Relaxed point defects in BeCdSn2P4 (I-4)

Each is one defect in a periodic cell, named by the atoms that it adds and removes. Nearby atoms may have rearranged, and its site needn't be the most stable one. Unless it was free, the lattice is the bulk crystal's, which may come from another functional.

One interstitial Sn atom (Be6Cd6P24Sn13, charge +4), loosely relaxed in r2SCAN:
49
Lattice="2.8192 -8.4576 -5.6734 2.8192 8.4576 -5.6734 8.4576 -2.8192 5.6734" pbc="T T T"
Cd 5.608 -2.664 -8.589
Cd 5.596 2.795 -8.489
Sn 8.385 -0.02 -8.355
P 9.769 -1.525 -6.979
P 4.073 4.111 -6.966
P 7.168 -4.199 -6.938
P 4.135 -1.559 -6.894
P 7.169 1.572 -6.925
Sn 5.264 -5.68 -5.802
Be 14.084 -2.823 -5.654
Be 8.514 -2.674 -5.665
Be 2.866 2.832 -5.659
Sn 5.672 0.006 -5.629
Sn 11.263 -0.019 -5.613
Be 8.447 2.808 -5.647
Sn 8.448 -5.641 -5.282
P 6.85 -7.377 -4.599
P 10.037 -3.936 -4.477
P 3.997 -4.083 -4.38
P 7.179 -1.571 -4.351
P 12.782 -1.608 -4.354
P 4.099 1.536 -4.399
P 9.747 1.586 -4.371
P 7.21 4.128 -4.409
P 4.193 7.255 -4.414
Sn 5.65 2.844 -2.995
Sn 5.606 -2.86 -2.913
Cd 8.573 -0.072 -2.9
Cd 2.792 -0.017 -2.904
Sn 11.38 -2.739 -2.62
Cd 8.505 -5.598 -2.398
P 1.104 1.187 -1.454
P 4.333 -1.338 -1.424
P 10.14 4.428 -1.41
P 6.798 -4.3 -1.275
P 6.921 1.394 -1.276
P 10.086 -7.027 -1.245
P 9.995 -1.249 -1.211
Be 5.563 -0.155 -0.128
Sn 8.811 2.847 -0.069
Be 11.256 -5.62 0
Sn 2.835 -2.83 -0.046
Sn 8.41 -2.809 0.004
P 9.972 -4.367 1.223
P 6.853 -1.239 1.221
P 10.083 1.225 1.354
Sn 8.382 -0.012 2.737
Sn 8.529 -5.646 2.792
Cd 5.652 -2.798 2.812

One interstitial Sn atom (Be6Cd6P24Sn13, charge +2), loosely relaxed in r2SCAN:
49
Lattice="2.8192 -8.4576 -5.6734 2.8192 8.4576 -5.6734 8.4576 -2.8192 5.6734" pbc="T T T"
Cd 5.643 -2.863 -8.545
Cd 5.649 2.788 -8.519
Sn 8.41 -0.08 -8.427
P 7.217 -4.096 -6.977
P 4.121 -1.559 -7.001
P 7.196 1.523 -6.96
P 4.076 4.08 -7.006
P 9.738 -1.586 -6.947
Sn 5.675 -5.572 -5.661
Be 2.87 -2.816 -5.719
Be 8.449 -2.829 -5.67
Sn 5.632 -0.009 -5.689
Sn 11.282 -0.039 -5.668
Sn 5.619 5.591 -5.691
Be 2.898 -8.442 -5.624
Be 8.41 2.774 -5.621
P 4.085 -4.09 -4.395
P 9.788 -4.105 -4.429
P 7.163 -1.573 -4.396
P 12.827 -1.587 -4.39
P 4.092 1.562 -4.428
P 9.769 1.558 -4.401
P 7.151 4.054 -4.374
P 4.128 7.16 -4.374
P 7.086 -7.249 -4.341
Sn 5.594 -2.79 -2.882
Cd 2.838 -0.02 -2.924
Cd 8.499 -0.046 -2.89
Sn 5.585 2.821 -2.869
Sn 11.318 -2.852 -2.842
Cd 8.236 -5.466 -2.477
P 10.242 4.523 -1.478
P 6.935 1.318 -1.385
P 10.07 -6.99 -1.302
P 4.308 -1.322 -1.35
P 10.038 -1.31 -1.339
P 1.439 1.205 -1.195
P 6.711 -4.2 -1.144
Sn 8.705 3.015 -0.272
Be 5.545 -0.138 -0.088
Sn 8.507 -2.818 -0.013
Be 11.279 -0.008 -0.048
P 10.038 -4.405 1.212
P 9.992 1.269 1.219
P 6.986 -1.302 1.314
Sn 6.874 1.536 1.391
Sn 8.545 -5.658 2.755
Cd 5.604 -2.824 2.791
Sn 8.666 -0.153 2.941

One interstitial Sn atom (Be6Cd6P24Sn13, charge +3, atomic moments summing to 0.6 μB), loosely relaxed in r2SCAN:
49
Lattice="2.8192 -8.4576 -5.6734 2.8192 8.4576 -5.6734 8.4576 -2.8192 5.6734" pbc="T T T"
Be 5.628 -0.004 -11.32
Cd 5.574 -2.737 -8.571
Cd 5.637 2.84 -8.479
Sn 8.354 -0.064 -8.365
P 7.162 -4.142 -6.979
P 9.758 -1.544 -6.958
P 4.064 4.11 -6.965
P 4.122 -1.544 -6.917
P 7.175 1.557 -6.928
Sn 5.283 -5.676 -5.776
Be 8.503 -2.718 -5.653
Be 2.851 2.819 -5.669
Be 8.459 2.811 -5.662
Sn 5.666 -0.004 -5.631
Sn 11.27 0.002 -5.635
Sn 8.422 -5.685 -5.355
P 6.846 -7.401 -4.551
P 4.019 -4.041 -4.377
P 9.972 -3.964 -4.366
P 7.186 -1.568 -4.356
P 12.841 -1.537 -4.371
P 4.088 1.537 -4.41
P 9.757 1.594 -4.38
P 7.203 4.12 -4.423
P 4.13 7.206 -4.395
Sn 5.646 2.835 -2.995
Sn 5.627 -2.848 -2.893
Cd 8.576 -0.058 -2.909
Cd 2.796 -0.007 -2.892
Sn 11.429 -2.698 -2.679
Cd 8.657 -5.438 -2.478
P 4.332 -1.335 -1.41
P 1.113 1.188 -1.428
P 10.112 4.417 -1.369
P 10.081 -6.998 -1.258
P 6.835 -4.319 -1.288
P 6.93 1.316 -1.328
P 10.008 -1.257 -1.243
Be 5.556 -0.143 -0.116
Be 11.257 -5.605 0
Sn 2.818 -2.824 -0.04
Sn 8.418 -2.801 0.005
Sn 8.759 2.832 -0.023
P 9.972 -4.36 1.238
P 6.845 -1.25 1.23
P 10.064 1.181 1.349
Sn 8.513 -5.634 2.807
Cd 5.64 -2.815 2.82
Sn 8.375 -0.026 2.756

One interstitial Sn atom (Be6Cd6P24Sn13, charge +1, atomic moments summing to 0.6 μB), loosely relaxed in r2SCAN:
49
Lattice="2.8192 -8.4576 -5.6734 2.8192 8.4576 -5.6734 8.4576 -2.8192 5.6734" pbc="T T T"
Cd 5.617 -2.885 -8.54
Cd 5.657 2.822 -8.471
Sn 8.429 -0.044 -8.41
P 7.253 -4.074 -6.966
P 4.113 -1.558 -6.993
P 4.012 4.056 -6.971
P 9.758 -1.529 -6.907
P 7.191 1.527 -6.917
Be 2.877 -2.832 -5.71
Be 8.474 -2.803 -5.654
Sn 5.614 -0.014 -5.663
Be 3 -8.353 -5.559
Sn 5.72 -5.553 -5.64
Sn 11.315 0.01 -5.621
Be 8.431 2.79 -5.602
Sn 5.559 5.506 -5.619
P 9.82 -4.059 -4.453
P 4.109 -4.089 -4.373
P 7.162 -1.575 -4.39
P 4.049 1.568 -4.436
P 7.112 -7.243 -4.319
P 12.851 -1.556 -4.348
P 9.771 1.589 -4.338
P 7.156 4.02 -4.298
P 4.133 7.162 -4.321
Cd 2.833 -0.024 -2.897
Cd 8.482 -0.027 -2.865
Sn 5.62 -2.817 -2.848
Sn 11.313 -2.845 -2.839
Sn 5.55 2.762 -2.831
Cd 8.373 -5.534 -2.649
P 6.573 0.937 -1.491
P 10.439 4.738 -1.51
P 10.067 -6.963 -1.295
P 4.203 -1.457 -1.321
P 10.004 -1.322 -1.335
P 6.798 -4.312 -1.218
P 1.47 1.272 -1.187
Sn 8.794 3.206 -0.5
Be 5.342 -0.224 -0.06
Sn 8.476 -2.842 -0.024
Be 11.201 -0.034 -0.03
Sn 7.059 1.519 0.991
P 10.055 -4.398 1.203
P 9.938 1.259 1.22
P 6.96 -1.285 1.296
Sn 8.572 -5.6 2.793
Cd 5.611 -2.794 2.829
Sn 8.614 -0.118 2.961

P in place of one Be atom (Be5Cd6P25Sn12, charge +3), relaxed in r2SCAN:
48
Lattice="2.8192 -8.4576 -5.6734 2.8192 8.4576 -5.6734 8.4576 -2.8192 5.6734" pbc="T T T"
Cd 5.568 -2.862 -8.473
P 7.208 -4.093 -6.992
P 9.684 -1.531 -6.986
P 4.065 4.079 -6.969
P 4.085 -1.547 -6.943
P 7.186 1.551 -6.909
Be 2.829 -2.829 -5.672
Be 8.428 -2.801 -5.665
Be 2.817 2.788 -5.667
Sn 5.683 -5.589 -5.607
Sn 5.623 -0.007 -5.639
P 7.185 -7.199 -4.386
P 4.108 -4.063 -4.377
P 9.738 -4.059 -4.397
P 7.171 -1.553 -4.373
P 12.824 -1.55 -4.361
P 4.099 1.574 -4.363
P 9.742 1.571 -4.355
P 4.091 7.189 -4.356
P 7.179 4.075 -4.349
Cd 2.875 -0.076 -2.888
Sn 5.646 -8.356 -2.795
Cd 2.901 -5.602 -2.799
Cd 8.458 -5.62 -2.842
Sn 11.254 -2.894 -2.796
Sn 5.667 -2.822 -2.833
Cd 8.462 -0.013 -2.84
Sn 5.639 2.814 -2.829
P 10.032 -6.916 -1.307
P 6.9 -4.366 -1.3
P 4.398 -1.288 -1.299
P 10.041 -1.281 -1.321
P 1.282 1.269 -1.327
P 6.903 1.28 -1.31
P 9.995 4.356 -1.33
Sn 8.413 -8.405 -0.077
Sn 2.866 -2.868 -0.066
Be 5.657 -5.614 0.024
Sn 8.471 -2.832 -0.046
Be 5.643 0.003 -0.008
Sn 8.405 2.769 0.068
P 6.93 -1.273 1.238
P 10.006 -4.38 1.256
P 9.998 1.227 1.3
Sn 8.538 -5.66 2.794
Cd 5.602 -2.735 2.787
Sn 8.379 0.004 2.796
P 8.459 -2.818 5.665

P in place of one Be atom (Be5Cd6P25Sn12, charge +1), relaxed in r2SCAN:
48
Lattice="2.8192 -8.4576 -5.6734 2.8192 8.4576 -5.6734 8.4576 -2.8192 5.6734" pbc="T T T"
P 5.676 -0.006 -11.177
Cd 5.636 -2.822 -8.524
P 7.207 -4.112 -7
P 4.084 -1.502 -7.019
P 9.677 -1.492 -6.975
P 7.176 1.537 -7.023
P 4.106 4.062 -6.958
Be 8.439 -2.796 -5.696
Sn 5.633 0.015 -5.692
Be 2.819 2.806 -5.66
Sn 5.667 -5.624 -5.641
Sn 11.079 0.176 -5.621
Sn 5.825 5.447 -5.637
P 12.634 -1.396 -4.486
P 4.262 7.001 -4.481
P 7.17 -7.215 -4.386
P 4.112 -4.057 -4.415
P 9.734 -4.048 -4.4
P 7.176 -1.536 -4.404
P 4.112 1.561 -4.359
P 9.605 1.738 -4.293
P 7.351 3.947 -4.29
Sn 5.612 -8.471 -2.876
Cd 2.809 -5.636 -2.903
Cd 8.467 -5.631 -2.87
Sn 5.665 -2.811 -2.867
Sn 11.261 -2.783 -2.864
Cd 2.864 -0.082 -2.841
Cd 8.444 0.009 -2.83
Sn 5.673 2.79 -2.823
P 9.979 -6.91 -1.286
P 6.909 -4.349 -1.334
P 4.409 -1.337 -1.288
P 10.018 -1.275 -1.301
P 1.254 1.248 -1.302
P 6.898 1.272 -1.257
P 10.061 4.377 -1.253
Be 5.644 -5.626 -0.07
Be 11.286 -5.626 -0.05
Sn 8.459 -2.829 -0.025
Be 5.632 -0.022 0.007
Sn 8.438 2.792 0.077
P 10.006 -4.383 1.262
P 6.918 -1.283 1.277
P 9.982 1.222 1.334
Sn 8.539 -5.636 2.857
Cd 5.639 -2.745 2.886
Sn 8.362 -0.004 2.859

P in place of one Cd atom (Be6Cd5P25Sn12, charge +3), relaxed in r2SCAN:
48
Lattice="2.8192 -8.4576 -5.6734 2.8192 8.4576 -5.6734 8.4576 -2.8192 5.6734" pbc="T T T"
Cd 5.65 -2.847 -8.518
P 5.626 2.812 -8.524
P 7.024 1.622 -7.155
P 4.219 4 -7.171
P 7.176 -4.106 -6.931
P 4.065 -1.642 -6.927
P 9.692 -1.489 -6.928
Sn 5.664 -5.726 -5.68
Be 8.438 -2.809 -5.662
Sn 5.525 -0.023 -5.67
Be 2.845 2.738 -5.724
Be 2.916 -8.424 -5.632
P 7.242 -7.174 -4.37
P 9.828 -4.011 -4.422
P 7.1 -1.579 -4.419
P 4.083 1.565 -4.376
P 9.651 1.568 -4.429
P 4.127 7.143 -4.405
P 7.164 4.085 -4.339
P 3.998 -4.251 -4.207
P 12.899 -1.417 -4.191
Sn 5.678 -8.463 -2.924
Cd 8.519 -5.566 -2.863
Cd 8.413 -0.03 -2.863
Sn 5.629 -2.806 -2.767
Cd 2.809 -0.019 -2.845
Sn 5.614 2.809 -2.809
Sn 11.266 -2.863 -2.725
P 10.042 -6.929 -1.34
P 6.92 -4.349 -1.311
P 9.989 -1.285 -1.309
P 4.393 -1.24 -1.292
P 1.268 1.279 -1.306
P 6.905 1.282 -1.303
P 10.06 4.348 -1.25
Sn 8.444 -8.367 -0.019
Be 5.575 -5.535 -0.046
Sn 2.912 -2.819 -0.016
Sn 8.437 -2.8 0.01
Be 5.682 0.011 0.014
Sn 8.476 2.797 -0.016
Be 11.174 -5.715 0.053
P 10.054 1.254 1.232
P 9.978 -4.37 1.276
P 6.931 -1.252 1.311
Sn 8.407 -5.603 2.746
Sn 8.511 -0.004 2.797
Cd 5.654 -2.797 2.872

Be in place of one P atom (Be7Cd6P23Sn12, charge +1), loosely relaxed in r2SCAN:
48
Lattice="2.8192 -8.4576 -5.6734 2.8192 8.4576 -5.6734 8.4576 -2.8192 5.6734" pbc="T T T"
Cd 5.804 -2.789 -8.389
P 7.367 -4.217 -6.956
P 4.103 -1.506 -6.975
P 9.759 -1.503 -6.996
P 7.212 1.548 -6.978
P 4.021 4.037 -6.994
Sn 5.62 -5.606 -5.759
Be 8.517 -2.828 -5.656
Sn 5.628 0.025 -5.676
Be 8.444 2.829 -5.666
Be 2.83 2.841 -5.593
Sn 5.54 5.472 -5.604
P 7.179 -7.166 -4.459
P 4.094 -4.063 -4.435
P 9.822 -4.016 -4.359
P 7.151 -1.555 -4.381
P 12.839 -1.53 -4.395
P 4.159 1.575 -4.351
P 9.755 1.596 -4.39
P 4.129 7.215 -4.394
P 7.163 3.981 -4.303
Cd 2.847 -5.618 -2.855
Cd 8.496 -5.586 -2.891
Sn 5.615 -2.85 -2.871
Cd 2.772 0.038 -2.906
Cd 8.522 -0.037 -2.923
Sn 5.643 -8.448 -2.838
Sn 11.32 -2.757 -2.829
Sn 5.828 2.449 -2.638
P 4.168 -1.46 -1.362
P 10.006 -6.873 -1.314
P 6.863 -4.377 -1.338
P 10.021 -1.229 -1.262
P 1.218 1.299 -1.344
P 10.018 4.375 -1.308
Be 6.879 1.031 -0.524
Sn 8.429 -2.824 -0.106
Sn 8.484 -8.436 -0.007
Be 11.269 -5.589 -0.025
Sn 8.504 2.777 0.056
Be 5.102 -0.417 0.191
P 7.011 -0.918 0.956
P 9.941 -4.35 1.256
P 10.147 1.347 1.394
Sn 8.461 -5.616 2.848
Cd 5.631 -2.807 2.782
Sn 8.512 0.124 2.825
Be 8.454 -2.811 5.66

Be in place of one P atom (Be7Cd6P23Sn12, charge +3), loosely relaxed in r2SCAN:
48
Lattice="2.8192 -8.4576 -5.6734 2.8192 8.4576 -5.6734 8.4576 -2.8192 5.6734" pbc="T T T"
Cd 5.669 -2.765 -8.478
Sn 8.383 0.015 -8.493
P 4.035 -1.501 -6.961
P 9.696 -1.493 -7.003
P 7.156 1.57 -6.975
P 4 4.09 -6.981
P 7.194 -4.125 -6.925
Sn 5.599 -5.667 -5.674
Be 14.038 -2.77 -5.664
Be 8.427 -2.745 -5.675
Sn 11.205 0.044 -5.676
Sn 5.608 0.057 -5.687
Be 8.401 2.843 -5.694
Sn 5.517 5.65 -5.704
Be 2.816 2.856 -5.618
P 9.686 -4.079 -4.483
P 7.201 4.211 -4.455
P 7.123 -7.231 -4.381
P 4.088 -4.08 -4.405
P 7.109 -1.502 -4.356
P 12.777 -1.483 -4.404
P 9.703 1.644 -4.377
P 4.044 7.235 -4.397
P 4.169 1.642 -4.317
Sn 11.31 -2.887 -2.982
Cd 8.449 -5.63 -2.926
Sn 5.597 -2.827 -2.858
Cd 8.534 -0.019 -2.931
Cd 2.795 0.09 -2.872
Cd 2.789 -5.6 -2.834
Sn 5.736 2.98 -2.846
P 6.832 -4.416 -1.374
P 4.28 -1.319 -1.358
P 9.931 -6.843 -1.269
P 9.97 -1.337 -1.252
P 1.219 1.289 -1.301
P 10.016 4.422 -1.339
Sn 8.228 2.863 -0.386
Sn 8.439 -3.033 -0.053
Be 11.261 -5.643 0.005
Be 8.761 -0.072 0.091
Be 5.281 -0.348 0.233
P 7.11 -1.116 1.091
P 9.841 1.355 1.226
P 10.029 -4.391 1.321
Sn 8.443 -5.598 2.842
Cd 5.656 -2.733 2.811
Sn 8.427 0.094 2.969

Be in place of one P atom (Be7Cd6P23Sn12, charge -3), loosely relaxed in r2SCAN:
48
Lattice="2.8192 -8.4576 -5.6734 2.8192 8.4576 -5.6734 8.4576 -2.8192 5.6734" pbc="T T T"
Cd 5.623 -2.774 -8.527
P 7.207 -4.042 -7.017
P 4.055 -1.496 -6.973
P 9.706 -1.512 -6.986
P 4.034 4.084 -6.993
P 7.183 1.528 -6.939
Sn 5.733 -5.626 -5.713
Be 2.848 -2.832 -5.684
Be 8.445 -2.806 -5.658
Sn 5.6 0.026 -5.614
Be 8.438 2.835 -5.639
P 7.283 -7.229 -4.44
P 4.162 -4.088 -4.384
P 9.784 -4.027 -4.422
P 7.198 -1.523 -4.372
P 12.814 -1.544 -4.385
P 9.702 1.523 -4.356
P 4.078 1.636 -4.383
P 7.111 4.067 -4.377
P 4.141 7.22 -4.395
Sn 5.666 -8.385 -2.856
Cd 8.51 -5.598 -2.895
Cd 2.851 0.017 -2.856
Cd 2.831 -5.626 -2.835
Sn 5.675 -2.79 -2.832
Sn 11.234 -2.781 -2.846
Sn 11.218 2.824 -2.821
Cd 8.451 5.553 -2.79
Cd 8.266 0.149 -2.659
Sn 5.726 2.704 -2.727
P 10.061 -6.927 -1.339
P 6.914 -4.369 -1.299
P 4.421 -1.261 -1.289
P 9.992 -1.256 -1.306
P 1.285 1.292 -1.278
Be 6.727 1.235 -1.245
P 10.017 4.314 -1.218
Sn 8.304 2.613 -0.174
Sn 8.456 -8.43 -0.017
Sn 2.825 -2.839 -0.049
Sn 8.491 -2.828 -0.002
Be 5.697 -0.125 0.043
Be 0.011 -0.002 0.004
Be 11.247 -0.003 0.011
P 9.999 -4.419 1.306
P 10.008 1.285 1.282
P 6.95 -1.348 1.357
Sn 8.515 -0.006 2.801

Be in place of one P atom (Be7Cd6P23Sn12, charge +2, atomic moments summing to 0.6 μB), relaxed in r2SCAN:
48
Lattice="2.8192 -8.4576 -5.6734 2.8192 8.4576 -5.6734 8.4576 -2.8192 5.6734" pbc="T T T"
Sn 8.383 0.028 -8.499
Cd 5.728 -2.785 -8.436
P 7.276 -4.192 -6.989
P 4.022 -1.509 -6.999
P 9.694 -1.488 -7.007
P 7.148 1.567 -6.973
P 3.991 4.102 -6.99
Sn 5.642 -5.631 -5.701
Be 8.422 -2.777 -5.697
Be 14.051 -2.766 -5.656
Sn 5.563 0.049 -5.706
Sn 11.193 0.046 -5.668
Sn 5.527 5.624 -5.674
Be 2.803 2.843 -5.641
P 9.701 -4.067 -4.47
P 7.128 -7.218 -4.38
P 4.097 -4.071 -4.42
P 7.106 -1.498 -4.388
P 12.775 -1.477 -4.4
P 4.122 1.633 -4.379
P 9.691 1.657 -4.381
P 7.162 4.164 -4.43
P 4.047 7.233 -4.391
Sn 11.281 -2.844 -2.964
Cd 8.46 -5.623 -2.923
Sn 5.597 -2.81 -2.87
Cd 2.797 0.094 -2.889
Cd 8.36 0.118 -2.902
Cd 2.795 -5.586 -2.839
Sn 5.855 2.691 -2.806
P 6.832 -4.401 -1.385
P 4.266 -1.324 -1.354
P 9.934 -6.853 -1.268
P 9.897 -1.276 -1.295
P 1.243 1.287 -1.276
P 10.026 4.437 -1.324
Sn 8.309 2.83 -0.287
Sn 8.428 -2.994 -0.066
Be 5.574 -5.586 -0.025
Be 11.259 -5.63 -0.006
Be 8.748 0.01 0.093
Be 5.278 -0.341 0.23
P 7.111 -1.092 1.096
P 10.012 -4.378 1.302
P 9.918 1.317 1.299
Sn 8.436 -5.583 2.838
Cd 5.623 -2.772 2.807
Sn 8.448 0.077 2.988

Be in place of one Sn atom (Be7Cd6P24Sn11, charge -2), loosely relaxed in r2SCAN:
48
Lattice="2.8192 -8.4576 -5.6734 2.8192 8.4576 -5.6734 8.4576 -2.8192 5.6734" pbc="T T T"
Cd 5.698 -2.872 -8.456
P 7.362 -4.266 -7.147
P 4.107 -1.508 -6.953
P 9.72 -1.546 -6.995
P 7.211 1.531 -6.95
P 4.089 4.093 -6.95
Sn 5.725 -5.607 -5.775
Be 8.399 -2.87 -5.747
Be 2.837 -2.811 -5.672
Sn 11.26 -0.003 -5.681
Be 2.82 8.445 -5.672
Sn 5.596 0.086 -5.579
Be 2.874 2.783 -5.587
Be 8.399 2.858 -5.587
Sn 5.689 5.548 -5.585
P 7.171 -7.208 -4.404
P 4.152 -4.093 -4.416
P 9.735 -4.076 -4.408
P 7.174 -1.561 -4.402
P 12.804 -1.561 -4.376
P 9.754 1.566 -4.362
P 4.111 7.177 -4.385
P 4.266 1.732 -4.208
P 7.006 3.893 -4.212
Cd 2.893 0.071 -2.878
Cd 8.408 5.555 -2.918
Sn 5.631 -8.453 -2.845
Cd 2.846 -5.631 -2.842
Cd 8.443 -5.635 -2.848
Sn 5.644 -2.808 -2.839
Sn 11.265 -2.833 -2.836
Cd 8.388 0.043 -2.784
Be 5.637 2.816 -2.826
Sn 11.296 2.821 -2.811
P 6.724 1.431 -1.472
P 10.022 -6.931 -1.303
P 6.875 -4.36 -1.274
P 4.362 -1.318 -1.279
P 10.032 -1.275 -1.281
P 1.265 1.282 -1.299
P 9.999 4.345 -1.297
Be 5.672 0.049 -0.074
Sn 8.365 2.76 -0.092
Sn 8.461 -2.82 -0.002
P 10.009 -4.368 1.308
P 6.91 -1.259 1.272
P 9.964 1.28 1.28
Sn 8.462 -0.014 2.822

Be in place of one Sn atom (Be7Cd6P24Sn11, charge -1, atomic moments summing to 0.5 μB), loosely relaxed in r2SCAN:
48
Lattice="2.8192 -8.4576 -5.6734 2.8192 8.4576 -5.6734 8.4576 -2.8192 5.6734" pbc="T T T"
Cd 5.7 -2.882 -8.479
Sn 8.452 -0.002 -8.507
P 7.405 -4.324 -7.095
P 9.727 -1.548 -6.988
P 7.215 1.534 -6.954
P 4.09 4.094 -6.955
P 4.116 -1.519 -6.945
Sn 5.691 -5.636 -5.745
Be 8.428 -2.868 -5.737
Be 2.831 -2.813 -5.67
Sn 11.262 -0.005 -5.674
Be 2.82 8.439 -5.665
Sn 5.606 0.09 -5.598
Be 2.868 2.789 -5.605
Be 8.402 2.857 -5.603
Sn 5.687 5.553 -5.601
P 7.166 -7.206 -4.391
P 4.146 -4.087 -4.413
P 9.736 -4.085 -4.386
P 7.165 -1.555 -4.392
P 12.811 -1.558 -4.374
P 9.755 1.579 -4.361
P 4.124 7.169 -4.376
P 4.252 1.716 -4.234
P 7.018 3.911 -4.237
Cd 2.891 0.064 -2.883
Be 5.635 2.821 -2.929
Cd 8.406 5.56 -2.922
Cd 2.845 -5.631 -2.841
Cd 8.438 -5.642 -2.835
Sn 5.639 -2.813 -2.834
Sn 11.275 -2.825 -2.842
Cd 8.397 0.051 -2.812
P 6.686 1.493 -1.43
P 10.017 -6.928 -1.294
P 6.874 -4.361 -1.278
P 4.361 -1.314 -1.283
P 10.016 -1.272 -1.272
P 1.263 1.266 -1.305
P 10.008 4.359 -1.304
Be 5.657 0.044 -0.07
Sn 8.403 2.796 -0.067
Sn 8.447 -2.828 0.003
P 10.007 -4.363 1.306
P 6.904 -1.252 1.267
P 9.963 1.258 1.291
Sn 8.445 -0.022 2.837
Sn 8.483 -5.633 2.862

Cd in place of one P atom (Be6Cd7P23Sn12, charge +1), loosely relaxed in r2SCAN:
48
Lattice="2.8192 -8.4576 -5.6734 2.8192 8.4576 -5.6734 8.4576 -2.8192 5.6734" pbc="T T T"
Sn 8.403 -0.011 -8.494
Cd 5.755 -2.806 -8.401
P 7.333 -4.215 -6.98
P 4.052 -1.528 -7.005
P 9.716 -1.521 -6.993
P 7.156 1.533 -6.98
P 3.993 4.054 -7.029
Be 2.829 -8.414 -5.683
Sn 5.637 -5.63 -5.74
Be 8.494 -2.845 -5.684
Sn 5.566 0.007 -5.711
Be 8.405 2.827 -5.704
Sn 5.507 5.528 -5.663
P 4.018 1.56 -4.476
P 7.139 -7.226 -4.401
P 4.093 -4.085 -4.432
P 9.791 -4.028 -4.376
P 7.091 -1.593 -4.442
P 12.798 -1.538 -4.4
P 9.739 1.61 -4.435
P 7.126 4.038 -4.393
P 4.083 7.206 -4.393
Cd 8.571 -0.127 -3.092
Cd 2.813 -5.626 -2.873
Cd 8.488 -5.623 -2.912
Sn 5.604 -2.859 -2.865
Cd 2.764 0.037 -2.896
Sn 5.663 2.583 -2.896
Cd 8.414 5.621 -2.875
Sn 11.267 -2.766 -2.839
P 6.861 -4.402 -1.357
P 4.215 -1.405 -1.352
P 10.001 -6.899 -1.329
P 9.939 -1.241 -1.293
P 1.237 1.308 -1.328
P 10.064 4.437 -1.331
Cd 6.875 0.964 -0.906
Sn 8.422 -2.884 -0.078
Sn 8.463 -8.445 -0.037
Be 11.263 -5.628 -0.031
Be 11.205 0.041 -0.001
Sn 8.592 2.884 0.046
Be 5.13 -0.506 0.322
P 6.969 -1.171 1.158
P 9.965 -4.385 1.257
P 10.114 1.33 1.378
Sn 8.434 -5.609 2.823
Sn 8.501 0.085 2.819

Cd in place of one P atom (Be6Cd7P23Sn12, charge -1), loosely relaxed in r2SCAN:
48
Lattice="2.8192 -8.4576 -5.6734 2.8192 8.4576 -5.6734 8.4576 -2.8192 5.6734" pbc="T T T"
Cd 5.723 -2.871 -8.459
Sn 8.425 0.009 -8.511
P 7.347 -4.237 -7.028
P 4.049 -1.548 -7.021
P 9.683 -1.522 -6.965
P 7.153 1.527 -6.969
P 3.96 4.043 -7.031
Sn 5.719 -5.663 -5.709
Be 2.825 -2.83 -5.681
Be 8.451 -2.849 -5.69
Sn 5.533 0.024 -5.716
Be 2.835 -8.422 -5.636
P 7.063 -1.592 -4.466
P 3.991 1.612 -4.505
P 7.135 4.186 -4.523
P 7.21 -7.271 -4.375
P 4.138 -4.099 -4.408
P 9.761 -4.044 -4.396
P 12.771 -1.537 -4.374
P 9.722 1.641 -4.435
P 4.09 7.195 -4.381
Cd 8.512 -0.101 -3.095
Sn 5.773 2.697 -3.087
Cd 2.805 -5.62 -2.857
Cd 8.491 -5.637 -2.891
Cd 2.823 0.063 -2.871
Sn 5.6 -2.808 -2.828
Sn 11.22 -2.793 -2.838
Cd 8.396 5.505 -2.736
P 6.895 -4.367 -1.353
P 10.021 -6.928 -1.312
P 4.346 -1.263 -1.299
P 9.883 -1.254 -1.31
P 1.275 1.294 -1.266
P 10.08 4.385 -1.229
Cd 6.662 1.016 -1.141
Be 5.588 -5.577 -0.059
Sn 2.711 -2.828 -0.129
Sn 8.44 -8.443 -0.025
Sn 8.415 -2.859 0.014
Be 11.143 0.028 -0.027
Sn 8.476 2.803 -0.046
Be 5.469 -0.388 0.266
P 10.002 -4.386 1.29
P 10.017 1.276 1.349
P 6.926 -1.418 1.45
Sn 8.424 -5.597 2.843
Sn 8.485 -0.011 2.84

Cd in place of one P atom (Be6Cd7P23Sn12, charge -3), loosely relaxed in r2SCAN:
48
Lattice="2.8192 -8.4576 -5.6734 2.8192 8.4576 -5.6734 8.4576 -2.8192 5.6734" pbc="T T T"
Cd 5.761 -2.848 -8.474
P 7.348 -4.22 -7.033
P 4.05 -1.517 -7.042
P 7.204 1.53 -7.006
P 3.938 3.985 -6.964
P 9.706 -1.536 -6.935
Be 2.861 -8.426 -5.654
Be 8.46 -2.861 -5.713
Sn 5.564 0.035 -5.738
Sn 5.735 -5.582 -5.442
P 7.176 4.212 -4.556
P 7.077 -1.608 -4.489
P 4 1.609 -4.508
P 9.773 -4.032 -4.394
P 12.814 -1.532 -4.383
P 9.743 1.671 -4.448
P 4.14 7.209 -4.4
P 7.385 -7.342 -4.303
P 3.934 -3.887 -4.305
Cd 8.527 -0.094 -3.132
Sn 5.751 2.79 -3.111
Sn 5.692 -8.465 -2.861
Cd 8.502 -5.598 -2.851
Cd 2.799 -5.595 -2.829
Sn 5.577 -2.76 -2.821
Sn 11.219 -2.739 -2.841
Cd 2.84 0.117 -2.8
Sn 11.305 2.807 -2.808
Cd 8.422 5.498 -2.716
P 6.867 -4.343 -1.38
P 10.055 -6.862 -1.281
P 9.856 -1.24 -1.312
P 4.537 -1.079 -1.29
Cd 6.617 1.023 -1.227
P 1.308 1.335 -1.196
P 10.096 4.336 -1.221
Sn 2.79 -2.763 -0.244
Be 5.607 -5.558 -0.094
Sn 8.477 -8.418 -0.027
Be 11.264 -5.559 -0.003
Be 11.11 -0.003 -0.018
Sn 8.46 2.761 -0.021
Sn 8.427 -2.875 0.143
Be 5.572 -0.387 0.364
P 10.129 -4.444 1.402
P 10.029 1.266 1.373
P 6.926 -1.342 1.556
Sn 8.521 0.011 2.921
